Relaxed structures from a DFT study of TaN (P-6m2); WC-type structure, under a constant hydrostatic pressure of 4 GPa, in tension along [0001]

They can include metastable forms, forms that only their symmetry keeps from distorting, and reference structures, such as a clean host or a free molecule. Many lattices were held, and may come from another functional.

The crystal (TaN), relaxed in r2SCAN with its tensile strain held at 1% and its other strains free, under a hydrostatic pressure of 4 GPa:
{"group": "P-6m2", "cell": {"a": 2.92, "c": 2.904}, "sites": [["N", "1d", "1/3", "2/3", 0.5], ["Ta", "1a", 0, 0, 0]]}

The crystal (TaN), relaxed in r2SCAN with its tensile strain held at 2.5% and its other strains free, under a hydrostatic pressure of 4 GPa:
{"group": "P-6m2", "cell": {"a": 2.912, "c": 2.947}, "sites": [["N", "1d", "1/3", "2/3", 0.5], ["Ta", "1a", 0, 0, 0]]}

The crystal (TaN), relaxed in r2SCAN with its tensile strain held at 5% and its other strains free, under a hydrostatic pressure of 4 GPa:
{"group": "P-6m2", "cell": {"a": 2.902, "c": 3.019}, "sites": [["N", "1d", "1/3", "2/3", 0.5], ["Ta", "1a", 0, 0, 0]]}

The crystal (TaN), relaxed in r2SCAN with its tensile strain held at 7.5% and its other strains free, under a hydrostatic pressure of 4 GPa:
{"group": "P-6m2", "cell": {"a": 2.893, "c": 3.091}, "sites": [["N", "1d", "1/3", "2/3", 0.5], ["Ta", "1a", 0, 0, 0]]}

The crystal (TaN), relaxed in r2SCAN with its tensile strain held at 10% and its other strains free, under a hydrostatic pressure of 4 GPa:
{"group": "P-6m2", "cell": {"a": 2.885, "c": 3.163}, "sites": [["N", "1d", "1/3", "2/3", 0.5], ["Ta", "1a", 0, 0, 0]]}

The crystal (TaN), relaxed in r2SCAN with its tensile strain held at 12.5% and its other strains free, under a hydrostatic pressure of 4 GPa:
{"group": "P-6m2", "cell": {"a": 2.879, "c": 3.235}, "sites": [["N", "1d", "1/3", "2/3", 0.5], ["Ta", "1a", 0, 0, 0]]}

The crystal (TaN), relaxed in r2SCAN with its tensile strain held at 15% and its other strains free, under a hydrostatic pressure of 4 GPa:
{"group": "P-6m2", "cell": {"a": 2.874, "c": 3.307}, "sites": [["N", "1d", "1/3", "2/3", 0.5], ["Ta", "1a", 0, 0, 0]]}

The crystal (TaN), relaxed in r2SCAN with its tensile strain held at 17.5% and its other strains free, under a hydrostatic pressure of 4 GPa:
{"group": "P-6m2", "cell": {"a": 2.871, "c": 3.379}, "sites": [["N", "1d", "1/3", "2/3", 0.5], ["Ta", "1a", 0, 0, 0]]}

The crystal (TaN), relaxed in r2SCAN with its tensile strain held at 20% and its other strains free, under a hydrostatic pressure of 4 GPa:
{"group": "P-6m2", "cell": {"a": 2.868, "c": 3.451}, "sites": [["N", "1d", "1/3", "2/3", 0.5], ["Ta", "1a", 0, 0, 0]]}

The crystal (TaN), relaxed in r2SCAN with its tensile strain held at 22.5% and its other strains free, under a hydrostatic pressure of 4 GPa:
{"group": "P-6m2", "cell": {"a": 2.866, "c": 3.522}, "sites": [["N", "1d", "1/3", "2/3", 0.5], ["Ta", "1a", 0, 0, 0]]}

The crystal (TaN), relaxed in r2SCAN with its tensile strain held at 25% and its other strains free, under a hydrostatic pressure of 4 GPa:
{"group": "P-6m2", "cell": {"a": 2.864, "c": 3.594}, "sites": [["N", "1d", "1/3", "2/3", 0.5], ["Ta", "1a", 0, 0, 0]]}

The crystal (TaN), relaxed in r2SCAN with its tensile strain held at 27.5% and its other strains free, under a hydrostatic pressure of 4 GPa:
{"group": "P-6m2", "cell": {"a": 2.864, "c": 3.666}, "sites": [["N", "1d", "1/3", "2/3", 0.5], ["Ta", "1a", 0, 0, 0]]}

The crystal (TaN), relaxed in r2SCAN with its tensile strain held at 30% and its other strains free, under a hydrostatic pressure of 4 GPa:
{"group": "P-6m2", "cell": {"a": 2.864, "c": 3.738}, "sites": [["N", "1d", "1/3", "2/3", 0.5], ["Ta", "1a", 0, 0, 0]]}

The crystal (TaN), relaxed in r2SCAN with its tensile strain held at 35% and its other strains free, under a hydrostatic pressure of 4 GPa:
{"group": "P-6m2", "cell": {"a": 2.86, "c": 3.882}, "sites": [["N", "1d", "1/3", "2/3", 0.5], ["Ta", "1a", 0, 0, 0]]}

The crystal (TaN), relaxed in r2SCAN with its tensile strain held at 37.5% and its other strains free, under a hydrostatic pressure of 4 GPa:
{"group": "P-6m2", "cell": {"a": 2.853, "c": 3.954}, "sites": [["N", "1d", "1/3", "2/3", 0.5], ["Ta", "1a", 0, 0, 0]]}

The crystal (TaN), relaxed in r2SCAN with its tensile strain held at 32.5% and its other strains free, under a hydrostatic pressure of 4 GPa:
{"group": "P-6m2", "cell": {"a": 2.862, "c": 3.81}, "sites": [["N", "1d", "1/3", "2/3", 0.5], ["Ta", "1a", 0, 0, 0]]}

The crystal (TaN), relaxed in PBEsol with its tensile strain held at 1% and its other strains free, under a hydrostatic pressure of 4 GPa:
{"group": "P-6m2", "cell": {"a": 2.908, "c": 2.892}, "sites": [["N", "1d", "1/3", "2/3", 0.5], ["Ta", "1a", 0, 0, 0]]}

The crystal (TaN), relaxed in PBEsol with its tensile strain held at 2.5% and its other strains free, under a hydrostatic pressure of 4 GPa:
{"group": "P-6m2", "cell": {"a": 2.9, "c": 2.935}, "sites": [["N", "1d", "1/3", "2/3", 0.5], ["Ta", "1a", 0, 0, 0]]}

The crystal (TaN), relaxed in PBEsol with its tensile strain held at 5% and its other strains free, under a hydrostatic pressure of 4 GPa:
{"group": "P-6m2", "cell": {"a": 2.889, "c": 3.006}, "sites": [["N", "1d", "1/3", "2/3", 0.5], ["Ta", "1a", 0, 0, 0]]}

The crystal (TaN), relaxed in PBEsol with its tensile strain held at 7.5% and its other strains free, under a hydrostatic pressure of 4 GPa:
{"group": "P-6m2", "cell": {"a": 2.879, "c": 3.078}, "sites": [["N", "1d", "1/3", "2/3", 0.5], ["Ta", "1a", 0, 0, 0]]}

The crystal (TaN), relaxed in PBEsol with its tensile strain held at 10% and its other strains free, under a hydrostatic pressure of 4 GPa:
{"group": "P-6m2", "cell": {"a": 2.871, "c": 3.149}, "sites": [["N", "1d", "1/3", "2/3", 0.5], ["Ta", "1a", 0, 0, 0]]}

The crystal (TaN), relaxed in PBEsol with its tensile strain held at 12.5% and its other strains free, under a hydrostatic pressure of 4 GPa:
{"group": "P-6m2", "cell": {"a": 2.864, "c": 3.221}, "sites": [["N", "1d", "1/3", "2/3", 0.5], ["Ta", "1a", 0, 0, 0]]}

The crystal (TaN), relaxed in PBEsol with its tensile strain held at 15% and its other strains free, under a hydrostatic pressure of 4 GPa:
{"group": "P-6m2", "cell": {"a": 2.858, "c": 3.292}, "sites": [["N", "1d", "1/3", "2/3", 0.5], ["Ta", "1a", 0, 0, 0]]}

The crystal (TaN), relaxed in PBEsol with its tensile strain held at 17.5% and its other strains free, under a hydrostatic pressure of 4 GPa:
{"group": "P-6m2", "cell": {"a": 2.853, "c": 3.364}, "sites": [["N", "1d", "1/3", "2/3", 0.5], ["Ta", "1a", 0, 0, 0]]}

The crystal (TaN), relaxed in PBEsol with its tensile strain held at 20% and its other strains free, under a hydrostatic pressure of 4 GPa:
{"group": "P-6m2", "cell": {"a": 2.849, "c": 3.436}, "sites": [["N", "1d", "1/3", "2/3", 0.5], ["Ta", "1a", 0, 0, 0]]}

The crystal (TaN), relaxed in PBEsol with its tensile strain held at 22.5% and its other strains free, under a hydrostatic pressure of 4 GPa:
{"group": "P-6m2", "cell": {"a": 2.847, "c": 3.507}, "sites": [["N", "1d", "1/3", "2/3", 0.5], ["Ta", "1a", 0, 0, 0]]}

The crystal (TaN), relaxed in PBEsol with its tensile strain held at 25% and its other strains free, under a hydrostatic pressure of 4 GPa:
{"group": "P-6m2", "cell": {"a": 2.845, "c": 3.579}, "sites": [["N", "1d", "1/3", "2/3", 0.5], ["Ta", "1a", 0, 0, 0]]}

The crystal (TaN), relaxed in PBEsol with its tensile strain held at 27.5% and its other strains free, under a hydrostatic pressure of 4 GPa:
{"group": "P-6m2", "cell": {"a": 2.844, "c": 3.65}, "sites": [["N", "1d", "1/3", "2/3", 0.5], ["Ta", "1a", 0, 0, 0]]}

The crystal (TaN), relaxed in PBEsol with its tensile strain held at 30% and its other strains free, under a hydrostatic pressure of 4 GPa:
{"group": "P-6m2", "cell": {"a": 2.843, "c": 3.722}, "sites": [["N", "1d", "1/3", "2/3", 0.5], ["Ta", "1a", 0, 0, 0]]}

The crystal (TaN), relaxed in PBEsol with its tensile strain held at 35% and its other strains free, under a hydrostatic pressure of 4 GPa:
{"group": "P-6m2", "cell": {"a": 2.836, "c": 3.865}, "sites": [["N", "1d", "1/3", "2/3", 0.5], ["Ta", "1a", 0, 0, 0]]}

The crystal (TaN), relaxed in PBEsol with its tensile strain held at 37.5% and its other strains free, under a hydrostatic pressure of 4 GPa:
{"group": "P-6m2", "cell": {"a": 2.825, "c": 3.937}, "sites": [["N", "1d", "1/3", "2/3", 0.5], ["Ta", "1a", 0, 0, 0]]}

The crystal (TaN), relaxed in PBEsol with its tensile strain held at 32.5% and its other strains free, under a hydrostatic pressure of 4 GPa:
{"group": "P-6m2", "cell": {"a": 2.839, "c": 3.794}, "sites": [["N", "1d", "1/3", "2/3", 0.5], ["Ta", "1a", 0, 0, 0]]}

The crystal (TaN), relaxed in RPBE with its tensile strain held at 1% and its other strains free, under a hydrostatic pressure of 4 GPa:
{"group": "P-6m2", "cell": {"a": 2.946, "c": 2.931}, "sites": [["N", "1d", "1/3", "2/3", 0.5], ["Ta", "1a", 0, 0, 0]]}

The crystal (TaN), relaxed in RPBE with its tensile strain held at 2.5% and its other strains free, under a hydrostatic pressure of 4 GPa:
{"group": "P-6m2", "cell": {"a": 2.939, "c": 2.975}, "sites": [["N", "1d", "1/3", "2/3", 0.5], ["Ta", "1a", 0, 0, 0]]}

The crystal (TaN), relaxed in RPBE with its tensile strain held at 5% and its other strains free, under a hydrostatic pressure of 4 GPa:
{"group": "P-6m2", "cell": {"a": 2.929, "c": 3.048}, "sites": [["N", "1d", "1/3", "2/3", 0.5], ["Ta", "1a", 0, 0, 0]]}

The crystal (TaN), relaxed in RPBE with its tensile strain held at 7.5% and its other strains free, under a hydrostatic pressure of 4 GPa:
{"group": "P-6m2", "cell": {"a": 2.92, "c": 3.12}, "sites": [["N", "1d", "1/3", "2/3", 0.5], ["Ta", "1a", 0, 0, 0]]}

The crystal (TaN), relaxed in RPBE with its tensile strain held at 10% and its other strains free, under a hydrostatic pressure of 4 GPa:
{"group": "P-6m2", "cell": {"a": 2.912, "c": 3.193}, "sites": [["N", "1d", "1/3", "2/3", 0.5], ["Ta", "1a", 0, 0, 0]]}

The crystal (TaN), relaxed in RPBE with its tensile strain held at 12.5% and its other strains free, under a hydrostatic pressure of 4 GPa:
{"group": "P-6m2", "cell": {"a": 2.907, "c": 3.265}, "sites": [["N", "1d", "1/3", "2/3", 0.5], ["Ta", "1a", 0, 0, 0]]}

The crystal (TaN), relaxed in RPBE with its tensile strain held at 15% and its other strains free, under a hydrostatic pressure of 4 GPa:
{"group": "P-6m2", "cell": {"a": 2.902, "c": 3.338}, "sites": [["N", "1d", "1/3", "2/3", 0.5], ["Ta", "1a", 0, 0, 0]]}

The crystal (TaN), relaxed in RPBE with its tensile strain held at 17.5% and its other strains free, under a hydrostatic pressure of 4 GPa:
{"group": "P-6m2", "cell": {"a": 2.898, "c": 3.41}, "sites": [["N", "1d", "1/3", "2/3", 0.5], ["Ta", "1a", 0, 0, 0]]}

The crystal (TaN), relaxed in RPBE with its tensile strain held at 20% and its other strains free, under a hydrostatic pressure of 4 GPa:
{"group": "P-6m2", "cell": {"a": 2.896, "c": 3.483}, "sites": [["N", "1d", "1/3", "2/3", 0.5], ["Ta", "1a", 0, 0, 0]]}

The crystal (TaN), relaxed in RPBE with its tensile strain held at 22.5% and its other strains free, under a hydrostatic pressure of 4 GPa:
{"group": "P-6m2", "cell": {"a": 2.894, "c": 3.555}, "sites": [["N", "1d", "1/3", "2/3", 0.5], ["Ta", "1a", 0, 0, 0]]}

The crystal (TaN), relaxed in RPBE with its tensile strain held at 25% and its other strains free, under a hydrostatic pressure of 4 GPa:
{"group": "P-6m2", "cell": {"a": 2.893, "c": 3.628}, "sites": [["N", "1d", "1/3", "2/3", 0.5], ["Ta", "1a", 0, 0, 0]]}

The crystal (TaN), relaxed in RPBE with its tensile strain held at 27.5% and its other strains free, under a hydrostatic pressure of 4 GPa:
{"group": "P-6m2", "cell": {"a": 2.894, "c": 3.701}, "sites": [["N", "1d", "1/3", "2/3", 0.5], ["Ta", "1a", 0, 0, 0]]}

The crystal (TaN), relaxed in RPBE with its tensile strain held at 30% and its other strains free, under a hydrostatic pressure of 4 GPa:
{"group": "P-6m2", "cell": {"a": 2.894, "c": 3.773}, "sites": [["N", "1d", "1/3", "2/3", 0.5], ["Ta", "1a", 0, 0, 0]]}

The crystal (TaN), relaxed in RPBE with its tensile strain held at 35% and its other strains free, under a hydrostatic pressure of 4 GPa:
{"group": "P-6m2", "cell": {"a": 2.89, "c": 3.918}, "sites": [["N", "1d", "1/3", "2/3", 0.5], ["Ta", "1a", 0, 0, 0]]}

The crystal (TaN), relaxed in RPBE with its tensile strain held at 37.5% and its other strains free, under a hydrostatic pressure of 4 GPa:
{"group": "P-6m2", "cell": {"a": 2.883, "c": 3.991}, "sites": [["N", "1d", "1/3", "2/3", 0.5], ["Ta", "1a", 0, 0, 0]]}

The crystal (TaN), relaxed in RPBE with its tensile strain held at 32.5% and its other strains free, under a hydrostatic pressure of 4 GPa:
{"group": "P-6m2", "cell": {"a": 2.891, "c": 3.846}, "sites": [["N", "1d", "1/3", "2/3", 0.5], ["Ta", "1a", 0, 0, 0]]}
